Relaxed structures: bilayer SnS2

The layers stand free in vacuum.

One layer alone (2 S and 1 Sn atoms), relaxed in r2SCAN+rVV10:
3
Lattice="3.6576 0 0 -1.8288 3.1676 0 0 0 25.92" pbc="T T F"
S 1.829 1.056 14.488
Sn 0 0 15.953
S 0 2.112 17.419
